Relaxed surfaces of BaMgSi4O10 (P4/ncc)

Miller indices refer to the conventional cell with roughly a = 7.5 Å, c = 16.1 Å. A slab's termination, or an adsorbate's site, needn't be the most stable one. Unless it was free, the lattice is the bulk crystal's, which may come from another functional.

A (001) slab (4 Ba, 4 Mg, 40 O and 16 Si atoms), relaxed in r2SCAN with the first 28 atoms held:
64
Lattice="7.5563 0 0 0 7.5563 0 0 0 31.8451" pbc="T T F"
Si 3.292 0.138 13.464
Si 0.138 0.486 13.464
Si 3.64 3.292 13.464
Si 0.486 3.64 13.464
O 1.681 0.032 13.743
O 3.746 1.681 13.743
O 0.032 2.097 13.743
O 2.097 3.746 13.743
O 4.626 3.987 14.486
O 7.347 4.626 14.486
Mg 5.667 5.667 14.467
O 3.987 6.708 14.486
O 6.708 7.347 14.486
Ba 5.667 1.889 15.923
Ba 1.889 5.667 15.923
O 0.848 0.209 17.359
O 3.569 0.848 17.359
Mg 1.889 1.889 17.378
O 0.209 2.93 17.359
O 2.93 3.569 17.359
O 5.459 3.81 18.102
O 7.525 5.459 18.102
O 3.81 5.875 18.102
O 5.875 7.525 18.102
Si 7.07 3.916 18.381
Si 3.916 4.264 18.381
Si 7.418 7.07 18.381
Si 4.264 7.418 18.381
Ba 1.889 5.667 8.475
O 3.081 0.277 9.31
O 0.481 0.514 9.256
Mg 1.889 1.889 9.347
O 3.297 3.264 9.256
O 0.697 3.502 9.31
O 3.981 5.567 10.132
O 7.353 5.767 10.132
O 5.558 0.145 10.152
O 5.776 3.633 10.152
Si 4.212 3.944 10.348
Si 7.122 7.39 10.348
Si 7.275 4.14 10.38
Si 4.06 7.194 10.38
O 7.463 0.205 11.888
O 3.872 3.573 11.888
O 0.196 3.918 11.904
O 3.582 7.416 11.904
O 3.974 0.14 19.941
O 7.361 3.638 19.941
O 3.684 3.983 19.957
O 0.094 7.351 19.957
Si 0.434 0.166 21.497
Si 3.497 0.362 21.465
Si 0.281 3.416 21.465
Si 3.344 3.612 21.497
O 0.203 1.789 21.713
O 3.575 1.989 21.713
O 1.78 3.924 21.693
O 1.998 7.411 21.693
O 6.859 4.055 22.535
Mg 5.667 5.667 22.498
O 4.475 7.28 22.535
O 4.259 4.293 22.589
O 7.076 7.042 22.589
Ba 5.667 1.889 23.37

A (211) slab (16 Ba, 16 Mg, 160 O and 64 Si atoms), relaxed in r2SCAN with the first 102 atoms held:
256
Lattice="16.8963 0 0 -6.7585 16.3971 0 0 0 28.6808" pbc="T T F"
O 0.268 7.426 11.948
Si 8.789 9.003 11.906
O 5.336 15.624 11.948
Si 11.921 0.83 12.027
O 3.945 1.865 11.98
O 4.16 5.573 12.042
O 8.359 7.462 12.122
O 4.877 10.099 12.15
O 0.723 13.778 12.07
O -3.468 15.661 12.122
O 10.338 1.162 12.246
Mg 5.914 1.884 12.16
O 0.192 10.102 12.163
O 7.882 1.939 12.333
Si 7.951 5.908 12.272
O 1.49 1.189 12.373
Si -3.038 14.164 12.546
O -4.231 13.126 12.579
Si -0.094 0.974 12.708
Si 0.094 5.991 12.666
Si -3.72 9.198 12.829
O -2.527 10.235 12.795
O 9.014 5.025 13.041
O -1.49 5.775 13.001
Si 8.945 1.057 13.102
O 6.558 5.802 13.128
Mg 10.983 5.08 13.214
O 5.261 13.262 13.224
O 9.946 13.259 13.211
O 12.737 1.391 13.332
Si 4.975 6.134 13.348
O 13.606 7.7 13.252
O 9.414 9.584 13.304
O 1.779 15.899 13.252
O 12.951 5.099 13.394
O 4.801 7.737 13.426
O 9.87 15.936 13.426
O -0.665 2.193 13.537
Ba 2.534 3.656 13.514
Si 4.696 9.345 13.527
Ba 7.603 11.855 13.514
Si 1.349 14.358 13.468
Si 14.014 6.217 13.742
O 11.999 9.697 13.844
Mg -0.845 10.431 13.814
O 2.541 13.395 13.856
O 5.734 2.308 14.082
O 0.909 6.004 14.087
O 3.208 9.747 14.082
O -2.413 14.197 14.059
Si 9.765 14.505 14.167
Si 10.511 9.553 14.513
O 9.228 1.657 14.594
O 4.404 5.353 14.598
O 5.792 9.861 14.622
O 0.172 14.31 14.599
O 0.838 10.662 14.825
O 8.276 14.36 14.837
Si 13.02 1.444 14.939
Mg 4.224 13.627 14.867
O 10.803 5.468 15.144
Ba 7.603 4.004 15.167
Si 2.031 9.7 15.212
Ba -4.224 12.203 15.167
Si -1.316 14.713 15.153
Si 5.163 1.527 15.333
O 14.083 2.561 15.287
O 14.297 6.27 15.349
O 10.405 8.122 15.254
O -1.422 16.321 15.254
O 1.6 8.159 15.429
O 10.861 14.474 15.377
O 6.669 16.357 15.429
Mg -0.845 2.58 15.467
O -1.882 10.796 15.456
O 10.33 10.798 15.47
O 3.579 1.859 15.553
O 1.123 2.636 15.639
Si 1.193 6.604 15.579
O 11.627 1.885 15.679
O 5.907 13.823 15.886
Si 7.1 14.86 15.852
Si 10.044 1.67 16.014
Si 10.232 6.687 15.973
Si 6.418 9.894 16.135
O 7.61 10.932 16.102
O 2.256 5.722 16.348
O 8.648 6.472 16.308
Si 2.186 1.753 16.409
O -0.2 6.498 16.434
Mg 4.224 5.777 16.52
O -1.498 13.959 16.531
O 3.187 13.956 16.517
O 1.779 0.198 16.559
O 5.978 2.087 16.639
O 6.848 8.397 16.559
O 2.656 10.28 16.611
O 9.87 0.235 16.733
O 6.192 5.796 16.7
Si -1.784 6.831 16.654
O -1.957 8.434 16.733
Si -5.41 15.055 16.775
O 2.285 1.662 7.711
O -0.086 10.002 7.76
O 6.38 0.33 7.887
O -4.455 15.386 8.02
O -1.384 7.44 8.081
O -2.997 13.055 8.23
Ba 4.727 2.143 8.406
O 1.288 7.792 8.365
Si -0.185 8.582 8.428
O 11.077 0.482 8.523
O 7.319 4.129 8.512
O 3.641 14.28 8.473
Si 1.826 0.476 8.619
O 11.366 4.667 8.722
Mg 0.659 11.573 8.666
O 7.783 12.975 8.667
Si -4.14 13.983 8.695
O 6.342 6.748 8.764
Ba 9.14 10.901 8.786
Si 3.247 15.784 8.787
Si 5.596 8.126 8.878
O 3.998 8.194 8.881
O 0.272 0.301 9.032
O 14.64 1.018 9.015
Mg 12.805 1.086 9.049
Si -1.783 6.147 8.963
O 6.412 9.414 9.005
O 11.663 9.991 9.089
O -0.634 5.141 9.236
O 2.324 12.195 9.346
O 1.862 16.296 9.315
Si 0.105 16.365 9.336
Si 6.65 5.211 9.405
Si 2.493 7.804 9.449
O 4.92 11.81 9.395
Si 3.771 12.882 9.442
O 13.692 5.836 9.558
O 11.567 7.298 9.576
Si 15.761 0.237 9.817
O 5.089 4.822 9.751
Si 11.893 5.705 9.788
O -0.188 14.829 9.821
Ba 9.525 3.297 9.892
O -5.036 13.502 9.884
O 2.689 0.588 10.022
Mg 1.033 4.549 10.002
O 2.701 6.281 9.958
O -0.585 8.814 10
Si 11.458 8.817 10.131
Ba -2.928 11.261 10.131
O -0.357 12.209 10.128
Si 8.094 13.552 10.1
O 8.607 15.11 10.203
O 6.279 1.025 10.394
O 2.776 3.834 10.383
Si 3.715 5.086 10.558
O 2 8.838 10.613
Mg 5.957 10.647 10.55
O 12.435 1.711 10.808
O 7.56 5.392 10.757
O 9.948 8.994 10.763
O 9.208 12.574 10.77
Si -0.392 13.631 10.852
O 3.992 13.667 10.915
O 6.731 13.481 11.116
O 11.442 5.198 11.249
O 15.977 1.01 11.283
Si 0.438 8.855 11.261
O 12.554 9.061 11.33
O 7.64 10.012 11.445
Mg 10.909 13.186 11.548
O -1.874 13.664 11.535
Si 2.89 0.746 11.611
O 0.575 4.741 11.836
Si 5.345 13.994 11.813
Ba 14.367 3.307 11.927
Ba 2.485 11.507 12.039
Ba 0.895 12.551 16.642
O 9.562 2.92 16.845
Ba 12.667 4.353 16.754
Si -1.966 10.064 16.868
Si 7.248 6.915 17.07
O 5.253 10.394 17.146
Mg 9.367 10.871 17.133
O -4.261 14.046 17.236
O 15.592 2.463 17.432
O 11.057 6.65 17.398
O 7.722 14.997 17.351
Si 2.942 15.203 17.42
O -3.352 10.576 17.565
O -0.612 10.39 17.766
Si 3.771 10.427 17.828
O 2.578 2.269 17.923
O -2.297 5.95 17.873
O 11.067 11.484 17.911
O 10.328 15.064 17.918
Si 6.423 2.575 18.123
Mg -2.578 13.41 18.131
O 1.379 15.22 18.068
O 7.362 3.827 18.298
O 3.859 6.636 18.287
O 11.669 8.947 18.478
Ba 6.307 12.797 18.55
Si 12.181 10.505 18.581
O 3.736 11.849 18.553
Si 8.818 15.24 18.55
O 7.436 1.38 18.723
Mg 9.104 3.112 18.679
O 7.449 7.073 18.659
O 3.965 15.243 18.68
Ba 0.612 4.363 18.789
O 8.415 10.556 18.797
Si 15.141 1.956 18.893
O 5.049 2.839 18.93
Si 11.273 7.423 18.863
O 3.567 9.228 18.86
O 15.467 0.363 19.105
O 13.342 1.825 19.122
Si -0.391 11.176 19.239
Si 0.886 16.254 19.232
Si 3.487 2.45 19.276
Si 3.274 7.693 19.345
O 1.055 11.863 19.334
O -1.541 12.248 19.286
O 10.772 2.519 19.445
O 1.517 7.761 19.366
Mg -2.667 6.575 19.632
O 9.866 7.36 19.649
O 8.612 14.067 19.592
Si 11.921 1.513 19.717
O 12.394 6.642 19.666
O -3.033 14.643 19.676
Si -2.216 15.931 19.803
O -0.618 15.864 19.8
O 3.796 0.913 19.917
Si 0.132 8.274 19.894
Ba 11.136 13.157 19.894
O -1.229 2.994 19.959
Si 7.519 10.075 19.986
O -4.403 11.083 20.014
Mg 2.72 12.485 20.014
Si 8.312 7.185 20.062
O 2.819 3.532 20.169
O -0.939 7.178 20.158
O -0.262 9.778 20.208
Ba 5.41 5.518 20.274
Si 3.564 15.476 20.253
O 2.091 16.266 20.316
O 6.376 11.003 20.45
O 11.522 0.221 20.599
O 7.834 8.671 20.661
O 3.758 7.331 20.794
O 3.466 14.056 20.921
O 7.853 5.998 20.97

A (101) slab (8 Ba, 8 Mg, 80 O and 32 Si atoms), relaxed in r2SCAN with the first 62 atoms held:
128
Lattice="7.5563 0 0 0 17.7353 0 0 0 30.6574" pbc="T T F"
O 0.848 3.818 12.334
O 3.746 8.609 12.503
Si 7.418 13.728 12.518
O 0.848 12.507 12.712
O 5.875 13.282 12.81
Si 4.264 13.58 12.833
O 5.875 4.387 12.868
O 0.032 8.432 12.879
Mg 5.667 0.307 13
Si 4.264 4.595 13.083
O 3.569 12.235 13.29
Si 7.418 4.446 13.398
O 3.978 6.143 13.439
O 0.199 15.01 13.439
Ba 1.889 1.624 13.62
Ba 5.667 10.492 13.62
O 0.199 5.973 13.8
Si 3.64 7.669 13.841
O 3.978 14.841 13.8
O 7.347 17.616 13.949
Si 0.486 7.521 14.156
Mg 1.889 11.808 14.24
O 3.81 3.684 14.36
O 2.097 7.729 14.371
Si 0.486 16.271 14.406
O 2.097 16.569 14.429
O 4.626 17.344 14.527
O 7.525 3.507 14.736
Si 3.64 16.123 14.721
O 4.626 8.298 14.906
O 0.209 11.348 15.174
O 7.347 8.026 15.484
O 2.93 11.076 15.752
Si 3.916 3.251 15.936
O 0.032 15.867 15.921
O 2.93 2.03 16.13
O 5.459 2.804 16.228
Si 7.07 3.103 16.251
O 5.459 11.645 16.286
O 3.746 15.69 16.297
Mg 5.667 7.565 16.418
Si 7.07 11.853 16.501
O 0.209 1.758 16.708
Si 3.916 11.704 16.816
O 3.579 4.533 16.857
O 7.357 13.401 16.857
Ba 5.667 0.014 17.038
Ba 1.889 8.882 17.038
O 7.357 4.363 17.218
O 3.579 13.231 17.218
Si 0.138 14.927 17.259
O 3.987 7.138 17.368
Si 3.292 14.779 17.574
Mg 1.889 1.331 17.658
Si 3.292 5.794 17.824
O 1.681 6.092 17.847
O 7.525 10.942 17.778
O 1.681 14.987 17.79
O 6.708 6.866 17.945
Si 0.138 5.645 18.139
O 3.81 10.765 18.154
O 6.708 15.556 18.324
O 6.337 7.255 8.421
O 0.086 13.75 8.496
Mg 5.601 8.827 9.174
O 2.794 14.775 9.175
O 7.213 4.686 9.314
O 3.657 0.966 9.445
O 2.763 4.598 9.393
Si 6.59 6.155 9.526
Si 7.047 14.78 9.496
O 5.459 14.995 9.469
O 0.11 16.376 9.536
Ba 5.199 2.777 9.789
O 3.873 9.071 9.803
Ba 1.839 12.578 9.807
Si 3.984 15.08 10.131
O 5.123 5.754 10.195
Si 3.582 5.463 10.425
Mg 1.137 4.442 10.469
Si 0.322 17.472 10.628
O 6.593 9.439 10.674
Si 3.453 0.251 10.825
O 7.492 6.861 10.756
O 2.821 6.792 10.903
Si 3.076 8.417 10.984
O 1.587 9.045 10.951
O 7.515 14.302 11.01
O 3.996 16.473 11.013
O 1.762 0.138 11.142
O 6.72 0.6 11.222
Si 0.113 8.431 11.245
O 3.862 13.913 11.307
O 3.567 4.3 11.68
O 4.046 1.106 12.085
O 3.511 0.533 18.573
O 3.99 15.074 18.977
O 0.836 1.039 19.435
O 3.695 5.461 19.35
Si 7.443 10.942 19.412
O 5.794 1.5 19.515
O 3.56 2.9 19.645
O 0.041 5.072 19.647
O 5.969 10.329 19.706
Si 4.48 10.957 19.673
Si 4.103 1.387 19.833
O 4.736 12.582 19.755
O 0.064 12.513 19.901
Si 7.235 1.901 20.029
O 0.963 9.935 19.983
Si 3.974 13.911 20.232
Mg 6.419 14.931 20.188
Si 3.572 4.294 20.526
O 2.434 13.619 20.463
Ba 5.718 6.795 20.85
O 3.684 10.303 20.854
Ba 2.358 16.597 20.868
O 7.446 2.998 21.121
Si 0.967 13.218 21.131
O 3.899 0.672 21.212
O 2.097 4.379 21.188
Si 0.509 4.594 21.162
O 0.343 14.687 21.344
O 4.793 14.775 21.264
O 4.763 4.599 21.483
Mg 1.955 10.546 21.483
O 7.47 5.623 22.161
O 1.219 12.119 22.237

A (101) slab (12 Ba, 12 Mg, 120 O and 48 Si atoms), relaxed in r2SCAN with the first 62 atoms held:
192
Lattice="7.5563 0 0 0 17.7353 0 0 0 37.4935" pbc="T T F"
O 2.93 11.076 15.752
Si 3.916 3.251 15.936
O 0.032 15.867 15.921
O 2.93 2.03 16.13
O 5.459 2.804 16.228
Si 7.07 3.103 16.251
O 5.459 11.645 16.286
O 3.746 15.69 16.297
Mg 5.667 7.565 16.418
Si 7.07 11.853 16.501
O 0.209 1.758 16.708
Si 3.916 11.704 16.816
O 3.579 4.533 16.857
O 7.357 13.401 16.857
Ba 5.667 0.014 17.038
Ba 1.889 8.882 17.038
O 7.357 4.363 17.218
O 3.579 13.231 17.218
Si 0.138 14.927 17.259
O 3.987 7.138 17.368
Si 3.292 14.779 17.574
Mg 1.889 1.331 17.658
Si 3.292 5.794 17.824
O 1.681 6.092 17.847
O 7.525 10.942 17.778
O 1.681 14.987 17.79
O 6.708 6.866 17.945
Si 0.138 5.645 18.139
O 3.81 10.765 18.154
O 6.708 15.556 18.324
O 3.569 0.871 18.592
O 3.987 15.284 18.902
O 0.848 0.598 19.17
O 3.746 5.389 19.339
Si 7.418 10.509 19.354
O 0.848 9.288 19.548
O 5.875 10.062 19.646
O 5.875 1.167 19.704
O 0.032 5.212 19.715
Si 4.264 10.361 19.669
Mg 5.667 14.823 19.836
Si 4.264 1.375 19.919
O 3.569 9.016 20.126
Si 7.418 1.227 20.234
O 3.978 2.923 20.275
O 0.199 11.791 20.275
Ba 5.667 7.272 20.456
Ba 1.889 16.14 20.456
O 0.199 2.753 20.636
O 3.978 11.621 20.636
Si 3.64 4.45 20.677
O 7.347 14.396 20.786
Si 0.486 4.302 20.992
Mg 1.889 8.589 21.076
O 3.81 0.465 21.196
O 2.097 4.509 21.208
Si 0.486 13.052 21.242
O 2.097 13.35 21.265
O 4.626 14.124 21.363
O 7.525 0.288 21.572
Si 3.64 12.903 21.557
O 4.626 5.078 21.742
O 6.146 6.908 8.564
O 7.413 4.39 9.083
O 0.256 13.555 9.175
Mg 5.379 8.46 9.377
O 3.491 0.795 9.491
Si 6.687 5.756 9.492
O 2.961 14.668 9.544
O 5.634 15.105 9.643
Ba 5.389 2.385 9.785
O 2.991 4.469 9.829
Si 7.153 14.672 10.035
Ba 2.196 12.373 10.101
O 3.955 9.605 10.156
O 3.729 7.082 10.318
O 0.339 16.13 10.31
O 5.453 5.14 10.43
Si 4.202 15.064 10.389
Mg 1.206 4.354 10.455
Si 3.894 5.483 10.623
O 0.233 6.411 10.644
O 6.689 8.92 10.676
Si 3.299 0.226 10.93
Si 3.302 8.488 11.069
O 1.709 8.59 11.16
Si 0.225 7.951 11.258
O 4.087 16.507 11.272
O 6.712 0.563 11.417
O 4.344 13.881 11.545
Si 0.294 17.187 11.496
O 1.775 0.094 11.572
O 7.134 14.201 11.617
O 4 1.199 12.057
O 0.716 3.694 12.231
O 3.551 5.242 12.216
O 3.938 8.381 12.595
O 0.694 11.972 12.605
Mg 5.333 17.598 12.623
O 7.498 7.903 12.878
Si 7.41 13.294 12.877
Si 4.374 13.309 13.039
O 3.557 11.953 13.127
O 7.489 16.641 13.142
O 5.966 4.709 13.176
Si 7.53 4.399 13.448
Ba 5.967 10.265 13.424
Si 4.431 4.998 13.53
O 5.923 12.983 13.5
Ba 1.994 1.68 13.672
O 0.744 5.708 14.009
O 0.685 14.211 13.988
O 3.817 14.479 14.024
Si 3.752 7.859 14.14
Si 0.618 7.304 14.227
Mg 1.92 11.641 14.194
O 3.816 3.737 14.364
O 4.343 6.346 14.41
O 2.149 7.871 14.422
Si 0.647 15.778 14.359
O 2.127 16.46 14.422
O 4.723 17.058 14.37
O 0.007 3.359 14.716
Si 3.662 15.922 14.698
O 4.608 8.748 15.127
O 0.234 11.293 15.205
O 7.359 7.821 15.47
O 0.197 8.333 22.023
O 7.322 4.861 22.289
O 2.948 7.406 22.367
Si 3.894 0.232 22.796
O 7.549 12.795 22.777
Si 6.909 0.376 23.134
O 5.407 8.283 23.071
O 3.214 9.808 23.083
O 3.74 12.417 23.13
O 2.833 16.832 23.123
O 5.43 17.43 23.071
Mg 5.637 4.513 23.299
Si 6.938 8.85 23.267
Si 3.804 8.295 23.353
O 3.739 1.676 23.47
O 6.871 1.943 23.505
O 6.813 10.447 23.485
Ba 5.562 14.474 23.821
O 1.633 3.172 23.994
Si 3.126 11.156 23.964
Si 0.026 11.755 24.046
Ba 1.589 5.889 24.069
O 1.59 11.445 24.318
O 4 4.201 24.367
O 0.067 17.248 24.352
Si 3.182 2.846 24.454
Si 0.146 2.86 24.616
O 0.058 8.251 24.616
O 6.862 4.183 24.889
O 3.618 7.773 24.898
Mg 2.223 16.292 24.87
O 4.005 10.912 25.277
O 6.841 12.461 25.262
O 3.557 14.955 25.436
O 0.422 1.953 25.876
O 3.212 2.274 25.949
O 5.781 16.061 25.921
Si 7.262 16.702 25.997
O 0.844 15.591 26.076
Si 7.331 8.203 26.236
O 3.469 17.382 26.221
O 5.847 7.564 26.334
Si 4.254 7.666 26.425
Si 4.257 15.928 26.564
O 0.867 7.235 26.818
O 7.323 9.744 26.85
Si 3.663 10.671 26.87
Mg 6.35 11.8 27.039
Si 3.354 1.09 27.104
O 2.103 11.014 27.064
O 7.218 0.025 27.184
O 3.828 9.072 27.175
O 3.601 6.549 27.337
Ba 5.36 3.781 27.392
Si 0.404 1.482 27.459
O 4.565 11.685 27.665
Ba 2.168 13.77 27.708
O 1.922 1.05 27.851
O 4.595 1.487 27.949
Si 0.869 10.399 28.002
O 4.065 15.359 28.003
Mg 2.177 7.695 28.116
O 7.3 2.6 28.319
O 0.144 11.764 28.41
O 1.41 9.246 28.929

A (100) slab (8 Ba, 8 Mg, 80 O and 32 Si atoms), relaxed in r2SCAN with the first 56 atoms held:
128
Lattice="7.5563 0 0 0 16.0451 0 0 0 30.9125" pbc="T T F"
O 0.209 1.437 12.719
O 3.569 9.459 12.719
Si 0.138 5.564 13.081
Si 3.64 13.586 13.081
O 2.93 1.437 13.358
O 7.357 4.011 13.368
Si 3.292 5.564 13.429
O 0.848 9.459 13.358
O 3.978 12.034 13.368
Si 0.486 13.586 13.429
O 1.681 5.843 13.535
O 2.097 13.866 13.535
O 5.459 2.179 13.599
O 5.875 10.202 13.599
Si 7.07 2.459 13.705
Si 4.264 10.481 13.705
O 3.579 4.011 13.767
O 6.708 6.586 13.776
O 0.199 12.034 13.767
O 4.626 14.608 13.776
Si 3.916 2.459 14.054
Si 7.418 10.481 14.054
O 3.987 6.586 14.415
O 7.347 14.608 14.415
O 7.525 2.179 15.248
O 3.81 10.202 15.248
Ba 1.889 0 15.456
Mg 5.667 6.567 15.456
Ba 1.889 8.023 15.456
Mg 5.667 14.59 15.456
O 3.81 2.179 15.664
O 7.525 10.202 15.664
O 7.347 6.586 16.497
O 3.987 14.608 16.497
Si 7.418 2.459 16.859
Si 3.916 10.481 16.859
O 0.199 4.011 17.146
O 4.626 6.586 17.136
O 3.579 12.034 17.146
O 6.708 14.608 17.136
Si 4.264 2.459 17.207
Si 7.07 10.481 17.207
O 5.875 2.179 17.314
O 5.459 10.202 17.314
O 2.097 5.843 17.377
O 1.681 13.866 17.377
O 3.978 4.011 17.545
Si 0.486 5.564 17.483
O 7.357 12.034 17.545
Si 3.292 13.586 17.483
O 0.848 1.437 17.554
O 2.93 9.459 17.554
Si 3.64 5.564 17.832
Si 0.138 13.586 17.832
O 3.569 1.437 18.193
O 0.209 9.459 18.193
O 3.444 2.33 8.03
Ba 2.009 0.319 8.424
Mg 5.678 8.123 8.763
O 5.612 10.132 8.964
O 7.336 4.619 9.21
O 7.275 7.269 9.233
O 3.97 12.321 9.192
O 3.956 15.045 9.225
Si 4.029 2.746 9.423
O 5.739 2.448 9.507
Si 7.148 3.117 9.643
O 7.16 12.377 9.641
O 4.447 7.008 9.656
O 7.296 15.16 9.671
O 4.027 4.345 9.768
O 1.997 5.988 9.817
Si 4.263 10.86 9.824
O 1.824 13.629 9.802
Si 0.396 6.018 9.895
Si 3.44 13.706 9.879
O 0.798 2.265 10.092
O 3.052 9.915 10.057
Si 6.678 10.923 10.142
Si 3.561 5.815 10.227
Si 0.265 13.773 10.222
O 3.487 1.827 10.637
O 0.155 9.907 10.727
O 5.327 11.117 11.074
Ba 5.521 0.028 11.421
O 7.539 5.847 11.473
O 3.813 13.779 11.471
Mg 1.895 9.669 11.631
Mg 1.884 1.757 11.754
O 3.714 5.883 11.874
O 0.06 13.778 11.858
Ba 5.675 8.074 11.958
Ba 5.675 0.052 18.954
O 3.714 13.906 19.039
O 0.06 5.755 19.054
Mg 1.884 9.78 19.158
Mg 1.895 1.647 19.281
O 3.813 5.756 19.441
O 7.539 13.87 19.439
Ba 5.521 8.05 19.492
O 5.327 3.095 19.839
O 0.155 1.885 20.186
O 3.487 9.85 20.275
Si 0.265 5.75 20.691
Si 3.561 13.837 20.685
Si 6.678 2.901 20.771
O 0.798 10.288 20.821
O 3.052 1.892 20.856
Si 3.44 5.683 21.034
Si 0.396 14.04 21.017
Si 4.263 2.838 21.089
O 1.824 5.607 21.111
O 4.027 12.367 21.145
O 1.997 14.01 21.095
O 7.296 7.137 21.242
O 7.16 4.354 21.272
Si 7.148 11.14 21.269
O 4.447 15.031 21.256
O 5.739 10.471 21.406
Si 4.029 10.768 21.49
O 3.97 4.299 21.72
O 3.956 7.022 21.688
O 7.336 12.642 21.702
O 7.275 15.291 21.68
O 5.612 2.109 21.949
Mg 5.678 0.101 22.15
Ba 2.009 8.342 22.488
O 3.444 10.352 22.883
